Relaxed point defects in SmCu4Al8 (I4/mmm)

Each is one defect in a periodic cell, named by the atoms that it adds and removes. Nearby atoms may have rearranged, and its site needn't be the most stable one. Unless it was free, the lattice is the bulk crystal's, which may come from another functional.

One interstitial H atom (Al8Cu4HSm), relaxed in r2SCAN with the lattice free:
14
Lattice="0 0 5.1379 4.3994 -4.3994 -7.7069 4.3994 4.3994 7.7069" pbc="T T T"
Cu 6.546 -2.139 -1.28
Al 4.336 -2.333 0.001
Cu 6.525 -2.16 1.289
H 8.735 0.05 2.332
Al 4.336 -1.287 2.578
Al 1.952 0.05 2.569
Al 6.719 0.05 2.569
Al 4.336 1.388 2.578
Al 2.998 0.05 5.147
Al 5.673 0.05 5.147
Al 4.336 2.434 5.138
Sm 8.735 0.05 5.18
Cu 6.525 2.261 6.426
Cu 6.546 2.239 8.995
